Relaxed surfaces of Zr4B7Tl (P-6m2)

Miller indices refer to the conventional cell with roughly a = 3.2 Å, c = 32.7 Å. A slab's termination, or an adsorbate's site, needn't be the most stable one. Unless it was free, the lattice is the bulk crystal's, which may come from another functional.

A (0001) slab (14 B, 2 Tl and 8 Zr atoms), relaxed in r2SCAN:
24
Lattice="3.1907 0 0 -1.5954 2.7632 0 0 0 44.745" pbc="T T F"
Tl 0 1.842 7.428
Zr 0 0 10.061
B 1.595 0.921 11.746
B 0 1.842 11.749
Zr 0 0 13.519
B 1.595 0.921 15.294
B 0 1.842 15.294
Zr 0 0 17.069
B 1.595 0.921 18.834
B 0 1.842 18.834
Zr 0 0 20.6
B 1.595 0.921 22.372
B 0 1.842 22.372
Zr 0 0 24.145
B 1.595 0.921 25.911
B 0 1.842 25.911
Zr 0 0 27.676
B 1.595 0.921 29.451
B 0 1.842 29.451
Zr 0 0 31.226
B 1.595 0.921 32.999
B 0 1.842 32.996
Zr 0 0 34.684
Tl 0 1.842 37.317

A (10-15) slab (70 B, 10 Tl and 40 Zr atoms), relaxed in r2SCAN with the first 41 atoms held:
120
Lattice="3.1907 0 0 1.5954 35.44 0 0 0 27.6185" pbc="T T F"
B 1.595 32.951 11.636
Zr 3.191 7.031 11.666
B 1.595 5.107 11.852
Tl 3.191 12.767 12.094
B 3.191 17.4 12.055
Zr 1.595 15.482 12.243
B 1.595 25.002 12.272
Zr 3.191 23.019 12.433
B 3.191 32.592 12.485
B 1.595 21.026 12.589
Zr 1.595 30.607 12.645
B 3.191 4.754 12.702
B 3.191 28.617 12.802
Zr 1.595 2.762 12.859
B 3.191 0.769 13.016
B 3.191 20.666 13.437
Tl 1.595 9.028 13.511
Zr 1.595 18.674 13.594
B 1.595 28.258 13.651
B 3.191 16.687 13.753
Zr 3.191 26.268 13.808
B 1.595 0.411 13.864
B 1.595 24.284 13.969
Zr 1.595 33.857 14.02
Zr 1.595 5.954 14.21
B 3.191 31.874 14.181
B 3.191 4.03 14.396
Tl 1.595 11.69 14.638
B 1.595 16.323 14.599
Zr 3.191 14.405 14.787
B 3.191 23.925 14.817
Zr 1.595 21.942 14.977
B 1.595 31.515 15.029
B 3.191 19.949 15.134
B 1.595 3.676 15.247
Zr 3.191 29.53 15.189
B 1.595 27.54 15.347
Zr 3.191 1.685 15.404
B 3.191 35.132 15.56
B 1.595 19.589 15.982
Tl 3.191 7.95 16.056
Zr 1.595 32.671 7.64
B 3.191 6.664 7.7
Zr 1.595 4.85 7.753
B 1.595 22.975 7.807
B 3.191 30.87 7.863
B 3.191 2.962 8.086
Tl 1.595 11.155 8.111
B 3.191 22.794 8.258
Zr 1.595 20.718 8.536
B 1.595 30.427 8.521
Zr 3.191 28.427 8.74
B 1.595 2.554 8.755
Zr 1.595 7.982 8.807
B 3.191 18.891 8.836
Zr 3.191 0.584 8.952
B 1.595 26.586 9.026
Tl 1.595 14.017 9.075
B 3.191 34.013 9.106
B 3.191 6.096 9.341
B 1.595 18.482 9.496
Zr 3.191 16.629 9.703
B 3.191 26.152 9.711
Zr 1.595 24.157 9.864
B 1.595 33.655 9.921
B 3.191 22.093 10.027
Zr 3.191 31.701 10.15
B 1.595 5.796 10.16
B 1.595 29.68 10.253
Zr 3.191 3.816 10.364
B 1.595 1.827 10.472
Tl 3.191 10.051 10.824
B 1.595 21.738 10.871
Zr 3.191 19.767 11.103
B 3.191 29.325 11.095
B 1.595 17.765 11.23
B 3.191 1.459 11.302
Zr 1.595 27.364 11.319
B 3.191 25.383 11.435
Zr 3.191 34.918 11.473
Zr 3.191 17.601 16.149
B 3.191 27.159 16.183
B 1.595 15.612 16.328
Zr 1.595 25.176 16.3
B 1.595 34.783 16.412
B 3.191 23.218 16.526
Zr 3.191 32.774 16.511
Zr 3.191 4.874 16.794
B 1.595 30.805 16.753
B 1.595 2.957 16.915
B 3.191 15.228 17.158
Zr 1.595 13.292 17.329
Tl 3.191 10.584 17.407
B 1.595 22.863 17.367
Zr 3.191 20.847 17.468
B 3.191 30.445 17.594
B 3.191 2.581 17.712
B 1.595 18.884 17.698
Zr 1.595 28.383 17.751
B 3.191 26.393 17.912
Zr 1.595 0.606 18.021
B 1.595 34.047 18.111
B 3.191 18.535 18.511
B 1.595 25.964 18.597
Zr 1.595 16.508 18.665
B 3.191 33.606 18.772
Tl 1.595 6.764 18.949
B 3.191 14.544 18.886
Zr 3.191 24.114 18.876
B 1.595 22.113 19.094
Zr 1.595 31.838 19.091
B 3.191 1.941 19.306
Zr 1.595 3.545 19.355
B 3.191 29.746 19.359
B 1.595 14.106 19.579
B 3.191 21.667 19.754
B 1.595 29.557 19.805
Zr 3.191 12.422 20.027
Zr 1.595 19.876 19.98
Tl 1.595 9.581 20.154

A (10-15) slab (70 B, 10 Tl and 40 Zr atoms), relaxed in r2SCAN with the first 41 atoms held:
120
Lattice="3.1907 0 0 1.5954 35.44 0 0 0 27.6188" pbc="T T F"
B 3.191 0.769 11.636
Tl 1.595 9.028 12.132
B 3.191 20.666 12.058
Zr 1.595 18.674 12.215
B 1.595 28.258 12.271
B 3.191 16.687 12.374
Zr 3.191 26.268 12.429
B 1.595 0.411 12.485
B 1.595 24.284 12.589
Zr 1.595 33.857 12.641
Zr 1.595 5.954 12.831
B 3.191 31.874 12.802
B 3.191 4.03 13.017
B 1.595 16.323 13.22
Tl 1.595 11.69 13.259
Zr 3.191 14.405 13.408
B 3.191 23.925 13.437
Zr 1.595 21.942 13.598
B 1.595 31.515 13.65
B 3.191 19.949 13.754
Zr 3.191 29.53 13.81
B 1.595 3.676 13.867
Zr 3.191 1.685 14.024
B 1.595 27.54 13.968
B 3.191 35.132 14.181
B 1.595 19.589 14.602
Tl 3.191 7.95 14.676
Zr 3.191 17.597 14.759
B 3.191 27.181 14.816
B 1.595 15.61 14.919
Zr 1.595 25.191 14.974
B 1.595 34.774 15.03
B 3.191 23.207 15.134
Zr 3.191 32.78 15.186
B 1.595 30.796 15.346
Zr 3.191 4.876 15.376
B 1.595 2.953 15.561
Tl 3.191 10.613 15.804
B 3.191 15.246 15.764
Zr 1.595 13.328 15.953
B 1.595 22.847 15.982
Zr 3.191 0.473 7.641
Zr 1.595 7.805 7.589
Tl 1.595 14.121 7.824
B 1.595 26.248 7.812
B 3.191 34.124 7.864
B 3.191 6.15 8.036
Zr 3.191 16.847 8.218
B 1.595 18.465 8.312
B 3.191 26.058 8.259
Zr 1.595 23.968 8.527
B 1.595 33.677 8.524
B 1.595 5.753 8.748
Zr 3.191 31.68 8.743
B 3.191 22.205 8.849
Zr 3.191 3.814 8.963
Tl 3.191 10.157 9.005
B 1.595 29.832 9.022
B 1.595 1.807 9.113
B 1.595 21.761 9.51
Zr 3.191 19.775 9.607
B 3.191 29.403 9.708
B 3.191 1.459 9.927
B 1.595 17.795 9.9
Zr 1.595 27.416 9.869
B 3.191 25.358 10.026
Zr 3.191 34.942 10.152
Zr 3.191 7.063 10.27
B 1.595 32.93 10.252
Tl 3.191 12.77 10.426
B 1.595 5.105 10.467
B 3.191 17.41 10.693
Zr 1.595 15.506 10.842
B 1.595 24.997 10.866
Zr 3.191 23.03 11.109
B 3.191 32.577 11.093
B 1.595 21.021 11.21
B 3.191 4.741 11.296
Zr 1.595 30.621 11.319
B 3.191 28.639 11.436
Zr 1.595 2.749 11.476
Zr 3.191 20.881 16.146
B 3.191 30.416 16.184
B 1.595 18.9 16.319
Zr 1.595 28.434 16.3
B 3.191 2.603 16.399
Zr 1.595 0.595 16.516
B 3.191 26.473 16.524
B 1.595 34.061 16.748
B 3.191 18.529 17.147
Tl 1.595 6.835 17.345
Zr 1.595 16.542 17.252
B 1.595 26.118 17.366
B 3.191 14.563 17.454
Zr 3.191 24.097 17.469
B 3.191 33.706 17.591
B 1.595 22.142 17.697
Zr 1.595 31.642 17.754
Zr 1.595 3.733 17.948
B 3.191 29.648 17.909
B 3.191 1.876 18.121
B 1.595 14.251 18.269
B 3.191 21.784 18.512
B 1.595 29.214 18.594
Zr 1.595 19.77 18.669
B 1.595 1.463 18.783
Tl 1.595 9.532 18.801
Zr 3.191 12.363 18.772
B 3.191 17.798 18.865
Zr 3.191 27.372 18.878
B 1.595 25.37 19.1
Zr 1.595 35.08 19.084
B 3.191 33.003 19.359
B 1.595 17.389 19.533
B 3.191 24.925 19.757
B 1.595 32.818 19.811
B 1.595 13.672 19.904
Zr 3.191 15.493 19.86
Zr 1.595 23.125 19.978
Tl 3.191 6.031 20.158

A (10-16) slab (70 B, 10 Tl and 40 Zr atoms), relaxed in r2SCAN with the first 76 atoms held:
120
Lattice="3.1907 0 0 0 36.6058 0 0 0 30.8929" pbc="T T F"
B 0 35.587 11.684
B 0 23.624 11.806
Zr 1.595 25.623 11.788
B 0 27.613 11.766
Tl 0 11.591 11.892
B 1.595 6.544 12.427
Zr 0 8.476 12.375
B 1.595 31.183 12.546
Zr 0 33.179 12.527
B 1.595 35.17 12.506
Zr 0 21.208 12.645
B 1.595 23.206 12.627
B 1.595 19.215 12.666
Tl 0 14.168 13.201
B 0 2.135 13.287
Zr 1.595 4.134 13.269
B 0 6.132 13.251
B 0 26.779 13.408
Zr 1.595 28.769 13.387
B 0 30.765 13.368
Zr 1.595 16.866 13.539
B 0 18.793 13.484
B 1.595 1.719 14.108
B 1.595 34.335 14.148
Zr 0 36.325 14.126
B 1.595 26.361 14.23
B 1.595 22.373 14.27
Zr 0 24.372 14.252
Tl 1.595 10.339 14.355
Zr 1.595 7.224 14.839
B 0 5.292 14.891
B 0 29.931 15.01
Zr 1.595 31.927 14.991
B 0 33.918 14.969
B 0 17.964 15.129
Zr 1.595 19.957 15.108
B 0 21.954 15.09
Zr 0 2.883 15.733
B 1.595 4.88 15.715
Tl 1.595 12.917 15.665
B 1.595 0.884 15.75
B 1.595 29.514 15.831
B 1.595 17.541 15.948
B 1.595 25.527 15.872
Zr 0 27.518 15.85
Zr 0 15.615 16.002
B 0 0.467 16.572
B 0 33.083 16.611
Zr 1.595 35.073 16.589
B 0 21.121 16.733
Zr 1.595 23.12 16.716
B 0 25.11 16.693
Tl 0 9.088 16.819
Zr 0 5.973 17.303
B 1.595 4.041 17.354
B 1.595 32.667 17.433
B 1.595 28.68 17.474
Zr 0 30.676 17.454
B 1.595 16.712 17.593
Zr 0 18.705 17.572
B 1.595 20.703 17.554
Tl 0 11.665 18.128
Zr 1.595 1.631 18.196
B 0 3.629 18.178
B 0 36.238 18.214
B 0 24.276 18.336
Zr 1.595 26.266 18.314
B 0 28.262 18.295
B 0 16.29 18.411
Zr 1.595 14.363 18.466
B 1.595 35.822 19.036
B 1.595 31.832 19.075
Zr 0 33.822 19.053
B 1.595 19.869 19.197
Zr 0 21.869 19.179
B 1.595 23.858 19.157
B 1.595 8.787 7.806
B 0 8.561 8.245
Zr 1.595 6.479 8.346
B 0 4.633 8.532
Zr 0 2.168 9.206
B 1.595 4.173 9.167
B 1.595 0.33 9.38
Zr 1.595 9.677 9.898
B 0 7.741 9.951
B 0 36.435 10.012
Zr 1.595 34.414 10.067
B 0 32.537 10.203
B 1.595 3.344 10.822
B 1.595 7.342 10.769
B 1.595 32.033 10.838
Zr 0 5.359 10.856
Zr 0 30.002 10.929
B 1.595 28.129 11.093
B 0 2.937 11.636
Zr 1.595 0.959 11.716
Tl 1.595 7.747 19.471
Zr 1.595 4.701 19.749
B 0 31.315 19.75
Zr 1.595 29.443 19.912
Zr 1.595 17.453 19.991
B 0 19.46 20.027
B 0 27.407 20.005
B 0 15.47 20.085
B 1.595 26.901 20.64
Zr 0 25.019 20.778
Tl 1.595 10.375 20.868
Zr 0 13.084 20.912
B 1.595 15.037 20.895
B 1.595 22.996 20.861
B 0 22.486 21.497
Zr 1.595 20.623 21.647
B 0 18.597 21.7
Tl 0 6.356 22.096
B 1.595 18.102 22.332
Zr 0 16.241 22.496
B 1.595 14.22 22.55
B 0 13.716 23.203
Tl 0 9.121 23.541
Zr 1.595 12.037 23.56

A (10-14) slab (56 B, 8 Tl and 32 Zr atoms), relaxed in r2SCAN with the first 49 atoms held:
96
Lattice="3.1907 0 0 0 34.4569 0 0 0 28.8219" pbc="T T F"
B 1.595 27.857 11.685
B 0 31.502 11.946
B 0 20.261 12.029
Zr 0 25.892 11.991
B 1.595 23.916 12.294
Zr 0 9.891 12.407
Tl 0 15.643 12.41
Zr 1.595 18.361 12.358
B 0 4.338 12.471
B 1.595 7.986 12.734
Zr 1.595 2.361 12.774
B 1.595 31.207 12.819
B 0 0.394 13.081
Zr 0 29.234 13.123
B 0 23.619 13.167
B 1.595 27.267 13.429
Zr 1.595 21.644 13.47
B 0 7.696 13.609
B 0 19.675 13.776
Zr 1.595 5.721 13.912
B 1.595 0.099 13.953
Tl 1.595 12.018 14.1
B 0 3.746 14.216
B 0 26.971 14.302
Zr 0 32.589 14.259
B 1.595 19.374 14.646
Zr 1.595 25.005 14.608
B 1.595 30.616 14.564
B 0 23.029 14.912
Zr 1.595 9.004 15.024
Tl 1.595 14.757 15.027
Zr 0 17.475 14.976
B 1.595 3.451 15.088
Zr 0 1.474 15.391
B 0 7.1 15.352
B 0 30.32 15.436
Zr 1.595 28.348 15.74
B 1.595 33.965 15.698
B 1.595 22.733 15.784
B 0 26.38 16.047
Zr 0 20.758 16.087
B 1.595 6.81 16.226
B 1.595 18.789 16.393
Zr 0 4.835 16.53
B 0 33.67 16.57
Tl 0 11.132 16.717
B 1.595 2.859 16.833
B 1.595 26.085 16.919
Zr 1.595 31.702 16.877
B 1.595 9.52 7.809
B 0 9.371 8.281
Zr 1.595 7.332 8.693
B 0 5.537 9.146
Zr 1.595 10.718 9.745
B 1.595 5.178 9.839
B 0 8.816 10.104
Zr 0 3.213 10.166
B 1.595 1.373 10.576
Zr 1.595 30.029 10.592
B 0 28.252 10.945
B 1.595 8.543 10.969
Tl 0 13.066 11.022
B 0 0.981 11.275
Zr 0 6.596 11.347
B 1.595 20.442 11.506
B 1.595 4.602 11.6
Zr 1.595 33.505 11.668
B 0 18.467 17.241
Zr 0 24.103 17.179
B 0 29.749 17.221
B 1.595 22.165 17.541
B 0 2.476 17.569
Zr 0 8.119 17.615
Zr 1.595 16.577 17.656
Tl 0 13.815 17.896
Zr 1.595 0.64 17.989
B 1.595 29.459 18.083
B 0 21.865 18.398
Zr 0 27.407 18.392
B 0 33.134 18.352
Zr 1.595 19.867 18.647
B 1.595 25.435 18.693
B 0 17.941 19.031
B 1.595 32.762 19.05
B 0 25.045 19.401
Zr 0 30.982 19.492
Tl 1.595 10.151 19.629
Zr 1.595 23.233 19.823
B 1.595 17.672 19.882
B 1.595 28.899 19.895
B 0 21.255 20.186
Zr 0 15.813 20.296
B 0 28.744 20.35
Tl 1.595 13.026 20.752
B 1.595 20.87 20.875
Zr 0 19.087 21.243

A (10-13) slab (56 B, 8 Tl and 32 Zr atoms), relaxed in r2SCAN with the first 54 atoms held:
96
Lattice="3.1907 0 0 1.5954 33.6724 0 0 0 29.3485" pbc="T T F"
Zr 1.595 19.016 11.675
Tl 3.191 16.31 11.938
B 3.191 1.613 12.006
B 1.595 5.269 11.985
B 3.191 24.321 12.072
B 1.595 27.978 12.051
Zr 3.191 10.575 12.382
Zr 1.595 22.375 12.528
Zr 3.191 33.348 12.464
B 3.191 5.043 12.878
B 1.595 8.701 12.856
B 3.191 27.751 12.943
B 1.595 31.405 12.921
B 3.191 20.436 12.986
Zr 1.595 3.096 13.333
Zr 1.595 25.815 13.402
B 3.191 1.159 13.792
B 3.191 8.48 13.751
B 3.191 31.178 13.814
Tl 1.595 12.827 13.904
B 1.595 20.203 13.877
B 3.191 23.868 13.858
Zr 1.595 6.535 14.207
Zr 1.595 29.235 14.271
Zr 3.191 18.336 14.353
Tl 1.595 15.629 14.616
B 1.595 0.933 14.685
B 3.191 4.589 14.663
B 3.191 27.297 14.729
B 1.595 23.64 14.75
Zr 1.595 9.894 15.06
Zr 1.595 32.668 15.143
Zr 3.191 21.695 15.207
B 3.191 8.021 15.535
B 1.595 4.363 15.556
B 1.595 27.07 15.622
B 3.191 30.724 15.599
B 1.595 19.756 15.664
Zr 3.191 2.416 16.011
Zr 3.191 25.134 16.08
B 1.595 7.8 16.429
B 1.595 0.479 16.47
B 1.595 23.188 16.536
B 1.595 30.498 16.492
Tl 3.191 12.147 16.583
B 3.191 19.523 16.556
Zr 3.191 5.855 16.885
Zr 3.191 28.554 16.949
Zr 1.595 17.655 17.031
B 1.595 3.909 17.341
Tl 3.191 14.949 17.294
B 3.191 0.253 17.363
B 3.191 22.96 17.429
B 1.595 26.617 17.407
B 1.595 9.852 7.83
B 3.191 9.739 8.311
Zr 1.595 7.736 8.877
B 3.191 5.98 9.468
Zr 1.595 11.197 9.667
B 3.191 28.537 9.732
B 1.595 5.677 10.186
B 3.191 9.326 10.169
B 1.595 28.42 10.203
B 1.595 21.013 10.641
Zr 3.191 3.734 10.673
Tl 3.191 13.643 10.733
Zr 3.191 26.389 10.752
B 1.595 9.122 11.053
B 3.191 20.889 11.141
B 1.595 1.939 11.243
B 1.595 24.627 11.312
Zr 3.191 7.212 11.579
Zr 3.191 29.909 11.639
Zr 3.191 9.205 17.714
Zr 1.595 21.007 17.83
Zr 3.191 31.983 17.775
B 3.191 3.58 18.105
B 3.191 19.103 18.344
B 3.191 26.381 18.265
B 1.595 30.059 18.289
Zr 1.595 1.771 18.668
Zr 1.595 24.399 18.73
B 1.595 18.888 19.206
B 3.191 29.838 19.174
B 1.595 33.51 19.182
B 3.191 22.5 19.259
Tl 1.595 11.359 19.514
Zr 1.595 27.89 19.578
Zr 3.191 17.052 19.718
B 3.191 33.183 19.891
B 1.595 22.173 19.975
Tl 1.595 14.308 20.272
Zr 3.191 20.4 20.466
Zr 1.595 31.414 20.46
B 3.191 29.385 21.014
B 1.595 29.277 21.488

A (10-12) slab (56 B, 8 Tl and 32 Zr atoms), relaxed in r2SCAN with the first 39 atoms held:
96
Lattice="3.1907 0 0 0 33.1006 0 0 0 27.7581" pbc="T T F"
Zr 0 7.801 11.746
B 1.595 2.41 11.767
B 0 21.096 12.129
Zr 1.595 26.491 12.108
B 0 31.87 12.085
Zr 0 11.219 12.324
B 1.595 5.898 12.358
B 0 2.256 12.675
B 0 24.588 12.72
Zr 1.595 29.97 12.697
B 1.595 9.39 12.949
B 1.595 20.937 13.036
Zr 1.595 0.362 13.289
B 0 5.746 13.266
B 0 28.076 13.311
B 1.595 24.433 13.628
Tl 1.595 13.587 13.66
Zr 0 19.114 13.661
Zr 1.595 3.841 13.878
B 0 9.242 13.858
B 0 31.563 13.901
Tl 1.595 16.438 14.142
Zr 0 22.531 14.24
B 1.595 27.922 14.219
B 0 1.948 14.491
Zr 1.595 7.34 14.47
Zr 0 26.03 14.832
B 1.595 31.409 14.809
B 1.595 20.635 14.853
Zr 1.595 10.757 15.049
B 0 5.437 15.082
B 1.595 1.795 15.4
B 1.595 24.127 15.444
Zr 0 29.509 15.422
B 0 8.929 15.673
B 0 20.476 15.76
B 1.595 5.284 15.99
B 1.595 27.615 16.035
Zr 0 33.001 16.013
B 1.595 10.15 7.813
B 0 10.073 8.304
Zr 1.595 8.132 9.03
B 0 2.76 9.39
Zr 1.595 11.61 9.545
Zr 0 26.924 9.457
B 0 6.43 9.75
B 1.595 21.46 9.759
B 1.595 2.675 9.884
B 1.595 25.211 10.075
Zr 0 30.391 10.067
B 0 9.805 10.207
B 0 21.384 10.255
B 1.595 6.211 10.517
Tl 0 14.061 10.512
Zr 0 0.762 10.608
B 1.595 28.536 10.611
B 0 24.952 10.844
Tl 0 16.901 10.974
Zr 1.595 19.529 10.965
Zr 0 4.341 11.126
B 1.595 9.67 11.106
B 1.595 31.987 11.199
Zr 1.595 23.06 11.472
B 0 28.37 11.487
B 0 23.95 16.33
Zr 1.595 18.639 16.442
Zr 0 3.383 16.546
B 1.595 8.765 16.551
Tl 0 13.066 16.615
B 1.595 31.141 16.646
Zr 1.595 22.038 16.907
B 0 27.444 16.94
Tl 0 15.96 17.12
B 1.595 1.547 17.209
Zr 0 6.835 17.171
B 0 30.995 17.544
B 0 20.195 17.592
Zr 1.595 25.479 17.57
B 1.595 4.989 17.841
Zr 0 10.243 17.768
B 0 1.404 18.082
Zr 1.595 29.095 18.148
B 0 23.602 18.194
B 1.595 20.061 18.474
B 0 4.721 18.59
Zr 1.595 32.643 18.696
B 0 27.12 18.818
B 1.595 23.352 18.955
Zr 1.595 3.02 19.215
Zr 0 18.286 19.172
B 1.595 27.059 19.324
B 0 30.743 19.416
Tl 1.595 12.504 19.544
Zr 0 21.656 19.599
B 1.595 30.647 19.915
Tl 1.595 15.579 20.082

A (10-16) slab (70 B, 10 Tl and 40 Zr atoms), relaxed in r2SCAN with the first 41 atoms held:
120
Lattice="3.1907 0 0 0 36.6058 0 0 0 26.7824" pbc="T T F"
Zr 1.595 7.224 11.601
B 0 5.292 11.653
B 0 33.918 11.732
B 0 29.931 11.772
Zr 1.595 31.927 11.753
B 0 17.964 11.892
Zr 1.595 19.957 11.871
B 0 21.954 11.853
Tl 1.595 12.917 12.427
B 1.595 0.884 12.513
Zr 0 2.883 12.495
B 1.595 4.88 12.477
B 1.595 25.527 12.635
Zr 0 27.518 12.613
B 1.595 29.514 12.594
B 1.595 17.541 12.71
Zr 0 15.615 12.765
B 0 0.467 13.335
B 0 33.083 13.374
Zr 1.595 35.073 13.352
B 0 21.121 13.496
Zr 1.595 23.12 13.478
B 0 25.11 13.456
Tl 0 9.088 13.581
B 1.595 4.041 14.117
Zr 0 5.973 14.065
B 1.595 28.68 14.236
Zr 0 30.676 14.217
B 1.595 32.667 14.195
Zr 0 18.705 14.334
B 1.595 20.703 14.316
B 1.595 16.712 14.355
B 0 3.629 14.941
Tl 0 11.665 14.891
Zr 1.595 1.631 14.959
B 0 36.238 14.976
B 0 24.276 15.098
Zr 1.595 26.266 15.076
B 0 28.262 15.057
Zr 1.595 14.363 15.228
B 0 16.29 15.174
Tl 1.595 15.795 7.113
Zr 0 5.332 7.547
B 1.595 7.144 7.625
Zr 0 30.08 7.69
B 1.595 3.445 7.759
Zr 0 18.461 7.75
B 1.595 31.857 7.807
B 1.595 28.146 7.875
B 1.595 20.075 7.965
Tl 0 11.603 8.288
Zr 1.595 0.949 8.436
B 0 2.97 8.383
B 0 27.662 8.481
Zr 1.595 25.641 8.56
B 0 35.736 8.607
B 0 23.821 8.739
Zr 0 8.374 8.825
B 1.595 6.457 9.218
Zr 0 33.172 9.173
B 1.595 35.22 9.237
Zr 0 21.294 9.342
B 1.595 23.306 9.366
B 1.595 31.154 9.369
B 1.595 19.278 9.498
Tl 0 14.283 9.672
B 0 2.109 10.043
B 0 6.099 10.015
Zr 1.595 4.113 10.087
B 0 26.781 10.162
Zr 1.595 28.775 10.208
B 0 30.751 10.156
Zr 1.595 16.925 10.266
B 0 18.831 10.259
B 1.595 1.69 10.855
Tl 1.595 10.306 10.949
B 1.595 34.326 10.891
Zr 0 36.32 10.945
B 1.595 22.391 11.031
B 1.595 26.355 10.972
Zr 0 24.381 11.074
Zr 0 33.816 15.758
B 1.595 35.806 15.803
Zr 0 21.873 15.885
B 1.595 23.868 15.939
B 1.595 31.84 15.858
B 1.595 19.9 15.977
Tl 1.595 7.748 16.37
B 0 2.759 16.558
Zr 1.595 4.673 16.565
Zr 1.595 29.42 16.622
Zr 1.595 17.476 16.74
B 0 27.443 16.673
B 0 31.415 16.669
B 0 15.493 16.81
B 0 19.476 16.786
B 1.595 2.318 17.326
Zr 0 0.305 17.495
B 1.595 27.042 17.46
B 1.595 34.891 17.467
B 1.595 15.123 17.604
B 1.595 22.972 17.593
Tl 1.595 10.422 17.705
Zr 0 25.023 17.657
Zr 0 13.208 17.968
B 0 34.378 18.094
B 0 22.457 18.222
B 0 30.532 18.348
Zr 1.595 32.556 18.27
B 0 18.614 18.448
Zr 1.595 20.638 18.393
B 1.595 1.538 18.865
Zr 0 3.143 19.033
B 1.595 26.337 19.022
B 1.595 30.05 18.955
Tl 0 6.246 19.095
B 1.595 18.137 19.072
Zr 0 28.115 19.14
B 1.595 14.43 19.194
Zr 0 16.248 19.277

A (10-11) slab (56 B, 8 Tl and 32 Zr atoms), relaxed in r2SCAN with the first 47 atoms held:
96
Lattice="3.1907 0 0 1.5954 32.7528 0 0 0 28.7892" pbc="T T F"
B 3.191 28.685 11.813
Zr 3.191 8.35 11.94
B 1.595 21.548 12.133
B 3.191 32.209 12.111
Zr 3.191 11.804 12.232
B 1.595 2.979 12.41
B 1.595 25.081 12.432
B 1.595 6.505 12.708
B 1.595 28.607 12.731
Zr 3.191 19.783 12.908
B 1.595 10.034 13.007
B 1.595 32.131 13.029
Zr 3.191 23.237 13.2
B 3.191 2.902 13.327
Tl 1.595 14.275 13.366
Zr 3.191 26.773 13.5
B 3.191 6.428 13.626
Tl 1.595 17.156 13.61
Zr 3.191 30.289 13.797
B 3.191 9.962 13.925
B 1.595 21.398 13.969
Zr 1.595 1.065 14.096
B 1.595 24.927 14.268
Zr 1.595 4.581 14.394
B 1.595 28.452 14.566
Zr 1.595 8.117 14.693
B 3.191 21.315 14.886
B 1.595 31.976 14.865
Zr 1.595 11.571 14.986
B 3.191 2.746 15.163
B 3.191 24.848 15.185
B 3.191 6.272 15.461
B 3.191 28.374 15.484
Zr 1.595 19.55 15.661
B 3.191 9.8 15.76
B 3.191 31.898 15.782
Zr 1.595 23.004 15.954
B 1.595 2.669 16.081
Tl 3.191 14.042 16.119
Zr 1.595 26.539 16.253
B 1.595 6.195 16.379
Tl 3.191 16.923 16.363
Zr 1.595 30.056 16.551
B 1.595 9.729 16.678
B 3.191 21.165 16.722
Zr 3.191 0.832 16.85
B 3.191 24.694 17.021
B 1.595 10.354 7.821
B 3.191 10.32 8.318
B 1.595 21.763 8.826
B 1.595 25.367 9.098
Zr 1.595 8.45 9.206
B 3.191 21.702 9.329
Zr 1.595 11.953 9.422
B 1.595 28.94 9.416
B 3.191 25.319 9.623
B 3.191 28.916 9.928
B 3.191 3.146 10.007
B 3.191 6.814 10.067
B 3.191 10.216 10.239
Tl 3.191 14.474 10.161
Zr 1.595 19.946 10.203
Tl 3.191 17.331 10.402
B 1.595 3.097 10.509
Zr 1.595 23.44 10.452
B 1.595 6.663 10.849
Zr 1.595 27.027 10.756
B 1.595 10.159 11.147
Zr 1.595 30.552 11.108
B 3.191 21.594 11.224
Zr 3.191 1.262 11.4
B 3.191 25.155 11.52
Zr 3.191 4.853 11.613
Zr 3.191 4.34 17.096
B 3.191 28.2 17.329
Zr 3.191 7.835 17.429
B 1.595 21.117 17.614
B 3.191 31.745 17.634
Zr 3.191 11.322 17.715
B 1.595 2.555 17.917
B 1.595 24.616 17.915
B 1.595 28.108 18.215
B 1.595 6.047 18.252
Zr 3.191 19.383 18.429
B 1.595 31.661 18.541
Zr 3.191 22.786 18.621
B 3.191 2.478 18.798
Zr 3.191 26.288 18.912
B 3.191 5.837 19.02
Tl 1.595 13.745 19.136
Zr 3.191 29.82 19.269
Tl 1.595 16.772 19.397
Zr 1.595 0.634 19.562
Zr 1.595 4.193 19.788
B 1.595 31.516 20.415
B 3.191 31.49 20.917
